Relaxed structures from a DFT study of these cases:
- methoxo(methyl)bis(methylcyclopentadienyl)hafnium adsorbed on a full inhibitor layer of butanal (bound by butanal → C4H7O* + ½ H2; 4.0 per nm²) on bare W(110)
- the reaction Hf(MeCp)2Me(OMe) → C14H19HfO* + H* (by C-H scission; Hf(MeCp)2Me(OMe) = methoxo(methyl)bis(methylcyclopentadienyl)hafnium) at a full inhibitor layer of butanal (bound by butanal → C4H7O* + ½ H2; 4.0 per nm²) on bare W(110)
- the reaction [C4H7O]* + Hf(MeCp)2Me(OMe) → Me* + [C4H7O]Hf(MeCp)2(OMe)* (Hf(MeCp)2Me(OMe) = methoxo(methyl)bis(methylcyclopentadienyl)hafnium) at a full inhibitor layer of butanal (bound by butanal → C4H7O* + ½ H2; 4.0 per nm²) on bare W(110)
- the reaction Hf(MeCp)2Me(OMe) → Hf(MeCp)2(OMe)* + Me* (Hf(MeCp)2Me(OMe) = methoxo(methyl)bis(methylcyclopentadienyl)hafnium) at a full inhibitor layer of butanal (bound by butanal → C4H7O* + ½ H2; 4.0 per nm²) on bare W(110)
- methoxo(methyl)bis(methylcyclopentadienyl)hafnium adsorbed on a full inhibitor layer of butanal (bound by butanal → C4H7O* + ½ H2; 4.0 per nm²), less one molecule per cell, on bare W(110)
- the reaction [C4H7O]* + Hf(MeCp)2Me(OMe) → Me* + [C4H7O]Hf(MeCp)2(OMe)* (Hf(MeCp)2Me(OMe) = methoxo(methyl)bis(methylcyclopentadienyl)hafnium) at a full inhibitor layer of butanal (bound by butanal → C4H7O* + ½ H2; 4.0 per nm²), less one molecule per cell, on bare W(110)
- the reaction Hf(MeCp)2Me(OMe) → C14H19HfO* + H* (by C-H scission; Hf(MeCp)2Me(OMe) = methoxo(methyl)bis(methylcyclopentadienyl)hafnium) at a full inhibitor layer of butanal (bound by butanal → C4H7O* + ½ H2; 4.0 per nm²), less one molecule per cell, on bare W(110)
- the reaction Hf(MeCp)2Me(OMe) → Hf(MeCp)2(OMe)* + Me* (Hf(MeCp)2Me(OMe) = methoxo(methyl)bis(methylcyclopentadienyl)hafnium) at a full inhibitor layer of butanal (bound by butanal → C4H7O* + ½ H2; 4.0 per nm²), less one molecule per cell, on bare W(110)

They can include metastable forms and reference structures, such as a clean host or a free molecule. Learned potentials proposed many of the starting structures, and made any amorphous part.

A slab (C24H42O6W84), relaxed in r2SCAN+rVV10 with the first 42 atoms held:
156
Lattice="12.9382 0 0 -5.9863 11.47 0 0 0 25" pbc="T T F"
W 3.862 0.273 6
W 11.586 0.819 6
W 6.373 1.365 6
W 1.159 1.912 6
W 8.883 2.458 6
W 3.669 3.004 6
W -1.545 3.55 6
W 6.179 4.096 6
W 0.965 4.643 6
W 8.69 5.189 6
W 3.476 5.735 6
W -1.738 6.281 6
W 5.986 6.827 6
W 0.772 7.374 6
W 8.497 7.92 6
W 3.283 8.466 6
W -1.931 9.012 6
W 5.793 9.558 6
W 0.579 10.104 6
W -4.635 10.651 6
W 3.09 11.197 6
W 0 0 8.235
W 7.724 0.546 8.235
W 2.51 1.092 8.235
W 10.235 1.639 8.235
W 5.021 2.185 8.235
W -0.193 2.731 8.235
W 7.531 3.277 8.235
W 2.317 3.823 8.235
W 10.042 4.37 8.235
W 4.828 4.916 8.235
W -0.386 5.462 8.235
W 7.338 6.008 8.235
W 2.124 6.554 8.235
W -3.09 7.101 8.235
W 4.635 7.647 8.235
W -0.579 8.193 8.235
W 7.145 8.739 8.235
W 1.931 9.285 8.235
W -3.283 9.832 8.235
W 4.441 10.378 8.235
W -0.772 10.924 8.235
W 6.376 1.357 10.418
W -1.543 3.566 10.442
W 8.687 5.187 10.409
W -1.928 9.007 10.409
W 3.869 0.261 10.494
W 11.583 0.836 10.457
W 1.174 1.898 10.478
W 8.887 2.484 10.466
W 3.66 2.994 10.515
W 6.184 4.085 10.489
W 0.964 4.647 10.469
W 3.487 5.72 10.475
W -1.74 6.289 10.476
W 5.971 6.825 10.503
W 0.779 7.392 10.468
W 8.493 7.913 10.482
W 3.266 8.475 10.497
W 5.798 9.552 10.493
W 0.571 10.083 10.493
W -4.643 10.646 10.503
W 3.088 11.188 10.459
W 10.197 1.655 12.533
W -3.101 7.078 12.548
W 7.689 0.565 12.608
W 7.535 3.269 12.585
W 2.262 3.811 12.641
W -0.402 5.426 12.556
W 7.3 5.979 12.649
W 4.6 7.607 12.623
W -3.308 9.797 12.638
W -0.776 10.872 12.578
W 6.93 11.468 12.595
W 4.999 2.15 12.654
W -0.207 2.771 12.745
W 1.988 9.317 12.736
W 4.414 10.448 12.708
W 2.499 1.06 12.839
W 10.01 4.375 12.77
W 4.809 4.898 12.819
W 2.113 6.589 12.75
W -0.585 8.171 12.771
W 7.148 8.688 12.833
H 5.256 11.137 14.334
O 1.143 0.407 14.38
O 3.482 4.245 14.355
O 5.769 8.083 14.384
C -1.217 4.184 14.468
C 1.035 7.835 14.534
H 7.98 0.57 14.559
C 3.986 1.878 14.644
C 4.433 3.27 14.623
C 6.742 7.115 14.63
C -4.275 9.509 14.642
C -3.872 10.918 14.627
O 10.351 4.327 14.699
C 6.33 5.705 14.653
O -0.359 7.922 14.689
C 3.196 10.182 14.721
H 2.889 1.904 14.848
H -0.688 5.128 14.754
C -0.536 2.952 14.923
H 5.24 5.696 14.882
C 1.743 6.599 14.926
H 7.572 9.501 14.872
C 1.905 10.9 14.902
H 1.464 8.73 14.984
C 4.377 11.048 15.12
H 10.056 0.621 15.254
H 11.65 2.246 15.292
H 7.124 3.803 15.343
H 1.023 5.851 15.258
H -3.48 7.599 15.316
H 3.231 9.271 15.315
H 5.11 3.566 15.418
H 7.424 7.414 15.421
H -3.189 11.22 15.414
H -1.22 11.444 15.364
H -2.409 8.949 15.537
H 5.809 1.327 15.602
H 1.33 3.814 15.58
C 7.138 4.863 15.641
H 8.19 5.156 15.569
H 3.635 7.389 15.639
C -3.46 8.659 15.618
C 4.757 1.033 15.65
O 1.073 10.632 15.767
C 0.567 3.125 15.956
C 2.824 6.744 15.991
H 1.067 2.161 16.088
H 3.276 5.76 16.142
H 5.439 9.519 16.222
C 5.115 10.551 16.359
H 5.99 11.176 16.554
C 4.255 1.189 17.084
C 6.656 5.016 17.083
C -3.921 8.804 17.067
H 3.208 0.887 17.181
H -0.45 4.594 17.196
H 5.612 4.708 17.195
H 1.837 8.261 17.207
H 7.973 8.503 17.193
H 4.448 10.599 17.222
C 0.041 3.622 17.301
C 2.274 7.265 17.319
H 4.321 2.231 17.409
H 6.721 6.059 17.403
H -3.84 9.843 17.395
H -0.696 2.927 17.714
H 1.49 6.604 17.697
H -3.31 8.193 17.735
H 4.851 0.58 17.765
H 7.261 4.417 17.766
H 0.849 3.731 18.029
H 3.06 7.323 18.076

A slab (C34H55HfO6W84), relaxed in r2SCAN+rVV10 with the first 42 atoms held:
180
Lattice="12.9382 0 0 -5.9863 11.47 0 0 0 30" pbc="T T F"
W 3.862 0.273 6
W 11.586 0.819 6
W 6.373 1.365 6
W 1.159 1.912 6
W 8.883 2.458 6
W 3.669 3.004 6
W -1.545 3.55 6
W 6.179 4.096 6
W 0.965 4.643 6
W 8.69 5.189 6
W 3.476 5.735 6
W -1.738 6.281 6
W 5.986 6.827 6
W 0.772 7.374 6
W 8.497 7.92 6
W 3.283 8.466 6
W -1.931 9.012 6
W 5.793 9.558 6
W 0.579 10.104 6
W -4.635 10.651 6
W 3.09 11.197 6
W 0 0 8.235
W 7.724 0.546 8.235
W 2.51 1.092 8.235
W 10.235 1.639 8.235
W 5.021 2.185 8.235
W -0.193 2.731 8.235
W 7.531 3.277 8.235
W 2.317 3.823 8.235
W 10.042 4.37 8.235
W 4.828 4.916 8.235
W -0.386 5.462 8.235
W 7.338 6.008 8.235
W 2.124 6.554 8.235
W -3.09 7.101 8.235
W 4.635 7.647 8.235
W -0.579 8.193 8.235
W 7.145 8.739 8.235
W 1.931 9.285 8.235
W -3.283 9.832 8.235
W 4.441 10.378 8.235
W -0.772 10.924 8.235
W 6.376 1.351 10.41
W 8.699 5.177 10.412
W -1.954 9.014 10.444
W 3.863 0.268 10.48
W 11.603 0.823 10.484
W 1.17 1.907 10.472
W 8.88 2.463 10.477
W 3.659 3.016 10.498
W -1.542 3.555 10.456
W 6.184 4.083 10.489
W 0.958 4.648 10.475
W 3.483 5.723 10.489
W -1.752 6.292 10.486
W 5.966 6.815 10.494
W 0.757 7.383 10.457
W 8.495 7.902 10.481
W 3.273 8.467 10.473
W 5.8 9.54 10.478
W 0.566 10.11 10.48
W -4.648 10.65 10.49
W 3.084 11.203 10.451
W 10.252 1.643 12.56
W 5.033 2.151 12.624
W 7.546 3.258 12.585
W 2.289 3.839 12.65
W -0.38 5.449 12.566
W 7.331 5.953 12.609
W -3.094 7.126 12.607
W 1.931 9.275 12.571
W -3.3 9.817 12.62
W -0.786 10.903 12.588
W 2.521 1.074 12.693
W 4.597 7.646 12.659
W 7.102 8.739 12.713
W 4.407 10.401 12.717
W 6.952 11.461 12.653
W 7.7 0.53 12.778
W -0.178 2.716 12.8
W 10.024 4.365 12.772
W 4.821 4.902 12.808
W 2.108 6.591 12.761
W -0.62 8.18 12.802
O 5.958 8.079 14.342
C 9.519 0.425 14.435
O 3.529 4.153 14.371
C -1.154 4.269 14.451
C 1.211 8.067 14.484
H 10.03 1.428 14.624
H 2.756 1.711 14.642
C 3.899 1.729 14.552
C 4.379 3.091 14.649
C 6.374 5.685 14.629
C 6.867 7.058 14.612
O 8.163 0.525 14.703
O 10.425 4.429 14.701
H -0.596 5.239 14.661
O -0.157 8.174 14.717
H 1.729 9.052 14.702
H 5.268 5.728 14.794
C 4.32 10.749 14.908
C -0.457 3.081 14.971
C 1.948 6.892 14.967
H 12.23 0.255 15.087
H -1.571 11.219 15.226
H 7.082 3.727 15.269
H 7.623 7.351 15.335
H -1.189 2.393 15.398
H 5.079 3.319 15.444
H 1.268 6.164 15.415
H 3.837 7.841 15.354
H 3.693 10.026 15.434
H 1.416 3.997 15.53
H -2.31 9.18 15.507
C 4.518 0.787 15.577
H 5.594 0.988 15.642
C 7.074 4.769 15.628
H 8.127 5.061 15.68
H 6.168 10.095 15.746
C 5.604 11.027 15.666
H 3.735 6.161 15.844
C 3.181 7.103 15.828
C 0.676 3.312 15.955
H 1.202 2.363 16.108
H -2.255 6.601 16.225
C -3.018 8.698 16.165
C -2.975 7.334 16.553
H -4.44 10.325 16.706
C -4.137 9.291 16.798
H -0.201 9.851 16.812
H 2.784 0.753 16.876
C 3.857 0.948 16.941
H 10.774 1.074 17.001
H 5.401 4.498 17.01
C 6.438 4.845 17.017
C 11.353 0.148 17.055
H -0.176 7.203 17.075
H -0.346 4.797 17.174
H 3.984 1.968 17.314
C 0.183 3.847 17.299
C 2.913 7.529 17.268
H 2.392 8.487 17.321
H 6.425 5.877 17.37
C 8.892 7.109 17.446
H 12.295 0.369 17.564
C 8.159 8.316 17.596
H 4.271 0.26 17.678
H 6.99 4.241 17.74
H 6.035 8.505 17.748
C -0.249 9.314 17.749
H 4.804 10.915 17.676
H -0.514 3.148 17.768
H 2.294 6.796 17.79
H 3.854 7.622 17.817
H 8.671 6.178 17.944
C -0.226 7.905 17.891
H 1.014 4.016 17.989
C 6.916 8.511 18.399
Hf -2.483 8.685 18.624
H 1.34 0.11 18.862
H 6.922 9.465 18.929
H 6.79 7.717 19.136
C -0.279 9.873 19.051
C -0.277 7.606 19.266
H -0.324 10.926 19.291
O -3.202 10.25 19.493
H -0.298 6.62 19.705
C -3.953 11.397 19.695
H 2.678 0.809 19.791
H -2.834 6.187 20.046
C -0.31 8.827 19.995
C -3.109 7.231 20.23
H 8.742 7.259 20.359
H -4.545 11.308 20.614
H -2.667 7.517 21.188
C -0.334 8.982 21.48
H -1.069 9.727 21.793
H 0.642 9.306 21.85
H -0.578 8.041 21.971

A slab (C34H55HfO6W84), relaxed in r2SCAN+rVV10 with the first 42 atoms held:
180
Lattice="12.9382 0 0 -5.9863 11.47 0 0 0 30" pbc="T T F"
W 3.862 0.273 6
W 11.586 0.819 6
W 6.373 1.365 6
W 1.159 1.912 6
W 8.883 2.458 6
W 3.669 3.004 6
W -1.545 3.55 6
W 6.179 4.096 6
W 0.965 4.643 6
W 8.69 5.189 6
W 3.476 5.735 6
W -1.738 6.281 6
W 5.986 6.827 6
W 0.772 7.374 6
W 8.497 7.92 6
W 3.283 8.466 6
W -1.931 9.012 6
W 5.793 9.558 6
W 0.579 10.104 6
W -4.635 10.651 6
W 3.09 11.197 6
W 0 0 8.235
W 7.724 0.546 8.235
W 2.51 1.092 8.235
W 10.235 1.639 8.235
W 5.021 2.185 8.235
W -0.193 2.731 8.235
W 7.531 3.277 8.235
W 2.317 3.823 8.235
W 10.042 4.37 8.235
W 4.828 4.916 8.235
W -0.386 5.462 8.235
W 7.338 6.008 8.235
W 2.124 6.554 8.235
W -3.09 7.101 8.235
W 4.635 7.647 8.235
W -0.579 8.193 8.235
W 7.145 8.739 8.235
W 1.931 9.285 8.235
W -3.283 9.832 8.235
W 4.441 10.378 8.235
W -0.772 10.924 8.235
W 6.376 1.35 10.41
W 8.698 5.177 10.413
W -1.954 9.013 10.443
W 3.083 11.204 10.45
W 3.863 0.267 10.48
W 11.604 0.824 10.483
W 1.169 1.907 10.472
W 8.879 2.463 10.477
W 3.659 3.015 10.498
W -1.543 3.556 10.456
W 6.182 4.082 10.49
W 0.958 4.648 10.475
W 3.482 5.723 10.488
W -1.752 6.292 10.485
W 5.968 6.815 10.493
W 0.757 7.383 10.456
W 8.495 7.901 10.481
W 3.274 8.466 10.473
W 5.8 9.541 10.477
W 0.566 10.11 10.48
W -4.648 10.648 10.49
W 10.252 1.643 12.56
W 5.036 2.145 12.625
W 7.544 3.257 12.586
W -0.38 5.452 12.566
W 7.328 5.954 12.613
W -3.093 7.127 12.606
W 1.936 9.274 12.57
W -3.301 9.816 12.619
W -0.785 10.903 12.589
W 2.517 1.071 12.689
W 2.291 3.839 12.652
W 4.598 7.644 12.657
W 7.104 8.735 12.716
W 4.41 10.401 12.714
W 6.952 11.463 12.656
W 7.702 0.528 12.779
W -0.179 2.717 12.799
W 10.023 4.365 12.772
W 4.82 4.906 12.802
W 2.107 6.59 12.763
W -0.619 8.18 12.802
O 5.955 8.087 14.345
C 9.527 0.422 14.434
O 3.545 4.127 14.368
C -1.156 4.274 14.446
C 1.215 8.072 14.481
H 10.033 1.429 14.62
H 2.742 1.697 14.633
C 3.887 1.702 14.551
C 6.366 5.691 14.63
C 6.863 7.063 14.613
O 8.172 0.515 14.704
C 4.381 3.055 14.654
O 10.425 4.433 14.7
H -0.6 5.247 14.654
O -0.151 8.192 14.716
H 1.741 9.053 14.697
H 5.259 5.738 14.79
C 4.338 10.752 14.904
C -0.452 3.09 14.968
C 1.942 6.892 14.967
H 12.247 0.269 15.059
H -1.617 11.174 15.206
H 7.071 3.734 15.276
H 7.617 7.352 15.34
H -1.18 2.402 15.401
H 5.084 3.277 15.448
H 1.254 6.173 15.417
H 3.847 7.811 15.355
H 3.722 10.024 15.435
H 1.431 3.999 15.51
C 4.485 0.738 15.568
H 5.562 0.924 15.646
C 7.053 4.774 15.638
H -2.236 9.03 15.611
H 8.103 5.071 15.71
H 6.196 10.114 15.737
C 5.627 11.043 15.65
C 3.171 7.096 15.835
C 0.683 3.331 15.948
H 3.706 6.143 15.874
H 1.198 2.38 16.121
C -2.985 8.59 16.252
H -2.315 6.462 16.378
C -3.012 7.234 16.668
H -4.357 10.283 16.714
H 2.729 0.764 16.836
C -4.1 9.24 16.835
C 3.81 0.891 16.927
H -0.229 7.372 16.944
C 11.385 0.181 17.033
H 10.799 1.102 16.972
H 5.356 4.487 16.987
C 6.389 4.845 17.013
H -0.305 4.865 17.131
H -0.115 10.009 17.244
H 3.989 1.889 17.338
C 0.197 3.904 17.279
C 2.891 7.557 17.262
H 2.39 8.528 17.283
H 6.357 5.878 17.366
H 12.331 0.416 17.53
C 8.821 7.071 17.531
H 4.165 0.152 17.645
C 8.132 8.309 17.632
H 6.933 4.248 17.749
H 6.009 8.54 17.701
H 4.847 10.953 17.668
H -0.519 3.232 17.759
H 2.247 6.852 17.791
H 3.825 7.645 17.823
C -0.27 7.883 17.892
H 1.028 4.067 17.969
H 8.546 6.161 18.041
C -0.23 9.294 18.048
C 6.867 8.563 18.383
Hf -2.525 8.6 18.722
H 1.386 0.074 18.838
H 6.871 9.542 18.865
C -0.4 7.31 19.166
H 6.701 7.808 19.151
H 5.458 0.254 19.396
H -0.493 6.257 19.388
C -0.271 9.591 19.437
O -3.149 10.245 19.516
C -3.922 11.383 19.688
H 2.694 0.805 19.785
C -0.41 8.366 20.118
C -0.186 10.939 20.07
H -3.008 6.189 20.236
H 0.848 11.169 20.344
C -3.28 7.243 20.359
H 8.567 7.286 20.434
H -4.532 11.297 20.595
H -0.791 10.987 20.976
H -0.513 8.253 21.187
H -2.877 7.566 21.324

A slab (C34H55HfO6W84), relaxed in r2SCAN+rVV10 with the first 42 atoms held:
180
Lattice="12.9382 0 0 -5.9863 11.47 0 0 0 30" pbc="T T F"
W 3.862 0.273 6
W 11.586 0.819 6
W 6.373 1.365 6
W 1.159 1.912 6
W 8.883 2.458 6
W 3.669 3.004 6
W -1.545 3.55 6
W 6.179 4.096 6
W 0.965 4.643 6
W 8.69 5.189 6
W 3.476 5.735 6
W -1.738 6.281 6
W 5.986 6.827 6
W 0.772 7.374 6
W 8.497 7.92 6
W 3.283 8.466 6
W -1.931 9.012 6
W 5.793 9.558 6
W 0.579 10.104 6
W -4.635 10.651 6
W 3.09 11.197 6
W 0 0 8.235
W 7.724 0.546 8.235
W 2.51 1.092 8.235
W 10.235 1.639 8.235
W 5.021 2.185 8.235
W -0.193 2.731 8.235
W 7.531 3.277 8.235
W 2.317 3.823 8.235
W 10.042 4.37 8.235
W 4.828 4.916 8.235
W -0.386 5.462 8.235
W 7.338 6.008 8.235
W 2.124 6.554 8.235
W -3.09 7.101 8.235
W 4.635 7.647 8.235
W -0.579 8.193 8.235
W 7.145 8.739 8.235
W 1.931 9.285 8.235
W -3.283 9.832 8.235
W 4.441 10.378 8.235
W -0.772 10.924 8.235
W 6.372 1.366 10.412
W 1.195 1.896 10.437
W -1.537 3.536 10.429
W 8.695 5.205 10.432
W 3.867 0.255 10.481
W 11.597 0.823 10.494
W 8.885 2.444 10.482
W 3.676 3.03 10.478
W 6.184 4.102 10.503
W 0.958 4.654 10.486
W 3.472 5.725 10.479
W -1.736 6.277 10.481
W 5.964 6.82 10.495
W 0.758 7.376 10.458
W 8.49 7.912 10.518
W 3.271 8.48 10.467
W -1.956 8.994 10.472
W 5.803 9.553 10.478
W 0.575 10.117 10.47
W -4.644 10.632 10.489
W 3.095 11.211 10.459
W 7.476 3.208 12.55
W -0.753 10.919 12.547
W 2.528 1.109 12.577
W 10.228 1.648 12.649
W 9.989 4.376 12.596
W -0.394 5.378 12.62
W 4.562 7.658 12.584
W 1.909 9.288 12.56
W 6.948 11.464 12.628
W 5.009 2.173 12.709
W -0.084 2.71 12.697
W 2.322 3.8 12.656
W 2.096 6.598 12.747
W -3.052 7.131 12.686
W -0.609 8.147 12.732
W 7.115 8.776 12.718
W 7.707 0.542 12.793
W 4.815 4.894 12.845
W 7.259 5.974 12.786
W -3.307 9.802 12.832
W 4.408 10.458 12.764
H -2.715 11.151 14.136
C 9.191 5.6 14.221
O 10.467 3.13 14.256
O 5.73 8.296 14.251
O 3.411 4.296 14.405
C -1.145 3.59 14.47
H 8.119 5.453 14.506
H 9.363 6.733 14.507
C 1.168 8.069 14.476
C 9.396 0.316 14.559
C 4.505 3.477 14.649
C 6.668 7.334 14.596
O 8.009 0.425 14.717
H 1.674 9.041 14.718
H 5.07 6.017 14.83
C 6.177 5.968 14.807
O -0.189 8.187 14.785
C 4.436 2.033 14.858
C -0.236 2.558 14.941
C 1.913 6.887 14.93
C 4.06 10.522 14.941
H 9.889 1.206 14.972
H -1.111 4.559 14.985
H 9.655 5.101 15.073
C -2.973 10.5 15.093
H 3.454 1.686 15.191
H -0.771 1.672 15.277
H 5.182 3.957 15.34
H 1.235 6.113 15.297
H 7.41 7.71 15.298
H 3.31 9.81 15.286
H 6.463 2.191 15.534
H 3.781 7.794 15.511
Hf -2.169 8.117 15.527
H 1.293 3.918 15.599
H -0.787 10.304 15.605
H -5.043 11.109 15.651
H 5.919 11.335 15.653
H 5.827 0.618 15.756
C 5.552 1.662 15.838
H 1.693 2.232 15.801
C 0.873 2.949 15.889
C 3.039 7.103 15.92
H 6.875 4.25 16.005
H -0.481 5.941 16.041
H 3.537 6.142 16.041
C -1.811 10.346 15.958
C 5.145 10.643 15.997
C -4.027 10.924 15.972
C 6.716 5.33 16.105
H 5.642 9.677 16.113
H 7.707 5.745 16.307
O -3.793 7.957 16.519
C -1.187 6.287 16.782
H 10.37 4.544 17.061
H 4.858 5.16 17.246
H 2.087 8.572 17.21
H 10.132 0.642 17.257
C 5.206 2.012 17.282
C 0.406 2.988 17.343
C 5.838 5.635 17.315
C 2.58 7.598 17.288
C -2.213 10.589 17.281
C -3.574 10.959 17.288
C 4.585 11.114 17.339
H 5.049 3.083 17.409
C -2.157 5.474 17.44
H 5.672 6.711 17.405
H 7.456 8.741 17.373
H -0.343 3.764 17.506
H -0.123 8.114 17.538
H 4.29 1.508 17.596
H -0.032 2.03 17.633
C 8.302 8.086 17.618
H 1.872 6.903 17.745
C -0.927 7.399 17.651
H 3.801 10.437 17.686
H 7.919 7.111 17.924
H 6.009 1.709 17.959
H 1.247 3.191 18.013
H 3.429 7.715 17.968
H 5.357 11.153 18.111
H 6.315 5.284 18.233
H -1.577 10.505 18.152
H -5.43 11.248 18.325
H -4.095 8.515 18.465
C -4.358 11.308 18.51
C -2.489 6.056 18.663
H 1.846 0.857 18.84
C -1.74 7.247 18.783
H 8.967 4.631 19.272
H -4.12 10.642 19.342
H -1.795 7.939 19.615
C 9.467 5.523 19.656
H 8.695 6.256 19.91
H 9.957 5.245 20.593

A slab (C34H55HfO6W84), relaxed in r2SCAN+rVV10 with the first 42 atoms held:
180
Lattice="12.9382 0 0 -5.9863 11.47 0 0 0 30" pbc="T T F"
W 3.862 0.273 6
W 11.586 0.819 6
W 6.373 1.365 6
W 1.159 1.912 6
W 8.883 2.458 6
W 3.669 3.004 6
W -1.545 3.55 6
W 6.179 4.096 6
W 0.965 4.643 6
W 8.69 5.189 6
W 3.476 5.735 6
W -1.738 6.281 6
W 5.986 6.827 6
W 0.772 7.374 6
W 8.497 7.92 6
W 3.283 8.466 6
W -1.931 9.012 6
W 5.793 9.558 6
W 0.579 10.104 6
W -4.635 10.651 6
W 3.09 11.197 6
W 0 0 8.235
W 7.724 0.546 8.235
W 2.51 1.092 8.235
W 10.235 1.639 8.235
W 5.021 2.185 8.235
W -0.193 2.731 8.235
W 7.531 3.277 8.235
W 2.317 3.823 8.235
W 10.042 4.37 8.235
W 4.828 4.916 8.235
W -0.386 5.462 8.235
W 7.338 6.008 8.235
W 2.124 6.554 8.235
W -3.09 7.101 8.235
W 4.635 7.647 8.235
W -0.579 8.193 8.235
W 7.145 8.739 8.235
W 1.931 9.285 8.235
W -3.283 9.832 8.235
W 4.441 10.378 8.235
W -0.772 10.924 8.235
W 6.376 1.357 10.402
W 8.7 5.187 10.416
W 0.76 7.374 10.445
W 3.092 11.202 10.449
W 3.852 0.257 10.479
W 11.6 0.822 10.488
W 1.168 1.901 10.465
W 8.881 2.465 10.478
W 3.661 3.013 10.492
W -1.546 3.551 10.456
W 6.183 4.086 10.483
W 0.954 4.641 10.47
W 3.484 5.719 10.478
W -1.751 6.28 10.486
W 5.967 6.819 10.494
W 8.505 7.925 10.516
W 3.272 8.471 10.467
W -1.952 9.01 10.458
W 5.799 9.539 10.48
W 0.568 10.112 10.467
W -4.649 10.649 10.498
W 10.237 1.63 12.573
W 5.003 2.155 12.62
W 7.533 3.266 12.569
W 2.275 3.828 12.638
W -0.394 5.418 12.567
W 7.308 5.955 12.61
W -3.097 7.06 12.637
W 4.58 7.64 12.638
W 1.925 9.277 12.565
W -0.782 10.906 12.566
W 6.951 11.447 12.626
W 7.669 0.538 12.737
W 2.525 1.078 12.694
W 2.116 6.578 12.728
W -0.567 8.134 12.736
W 4.388 10.413 12.748
W -0.181 2.698 12.803
W 10.022 4.348 12.782
W 4.807 4.886 12.815
W 7.086 8.742 12.754
W -3.306 9.827 12.824
H -1.602 9.689 13.704
O 5.846 8.052 14.325
C 9.358 0.448 14.433
O 3.484 4.199 14.365
C -1.167 4.237 14.466
C 1.184 7.986 14.482
C 3.92 1.791 14.581
C 4.382 3.17 14.628
C 6.337 5.664 14.61
C 6.782 7.054 14.581
O 8.005 0.65 14.674
H 9.943 1.387 14.681
H 2.792 1.765 14.707
O 10.408 4.383 14.717
H -0.62 5.202 14.696
O -0.172 7.998 14.682
H 1.643 8.992 14.713
H 5.239 5.669 14.811
H -2.326 7.188 14.807
C 1.972 6.84 14.94
C -3.555 9.093 14.873
C 4.009 10.681 14.918
C -0.465 3.043 14.978
H 5.642 0.667 15.266
H 7.047 3.724 15.293
H 7.504 7.362 15.322
C -3.103 7.794 15.293
H 3.242 10.016 15.32
H -5.082 11.464 15.275
H -1.195 2.351 15.408
H 5.07 3.437 15.421
H 1.316 6.079 15.37
H 3.802 7.878 15.389
H 11.781 0.171 15.546
H 1.421 3.944 15.524
H 8.17 5.036 15.506
H -1.89 11.354 15.522
C 4.607 0.85 15.575
C 7.111 4.784 15.588
H 3.781 6.184 15.839
C 3.177 7.094 15.823
C 5.118 10.869 15.923
C 0.665 3.288 15.964
C -4.331 9.579 15.974
H 5.707 9.951 15.994
H 1.171 2.336 16.161
C -4.726 10.994 16.198
H 2.134 0.097 16.523
C -3.691 7.42 16.515
H -0.481 9.784 16.502
H 9.269 6.428 16.941
C 8.466 8.548 16.948
C 4.614 1.375 17.01
C 6.644 4.961 17.033
H -5.483 11.096 16.975
H 5.295 2.221 17.122
H -0.289 4.868 17.107
H 9.994 0.732 17.233
H 5.59 4.694 17.154
H 0.082 8.265 17.174
H 3.617 1.703 17.316
C 0.172 3.89 17.281
H 6.751 6.006 17.336
C 2.836 7.465 17.263
H 2.265 8.394 17.314
C 4.587 11.276 17.297
C -0.443 9.189 17.422
H 4.938 0.592 17.696
H 7.231 4.341 17.715
H 2.239 6.679 17.731
H 3.926 10.504 17.701
H -0.579 3.248 17.751
H 7.764 8.573 17.776
H 3.748 7.592 17.855
H 0.995 4.029 17.989
H 5.396 11.436 18.016
Hf -2.482 8.857 18.186
H 0.162 9.74 18.154
H -1.947 5.734 18.716
O -2.937 10.654 18.653
H 1.761 0.713 19.106
H 0.563 6.59 19.07
C -2.168 6.607 19.315
H 8.541 6.636 19.362
C 2.629 0.187 19.522
H 3.428 0.918 19.678
C -3.458 7.077 19.662
H 0.831 8.173 19.797
C 0.271 7.242 19.891
C -1.202 7.464 19.891
C -3.299 8.241 20.442
H -3.641 11.242 20.498
C -1.909 8.493 20.567
H 0.575 6.76 20.825
H -4.095 8.856 20.836
H -1.459 9.323 21.093
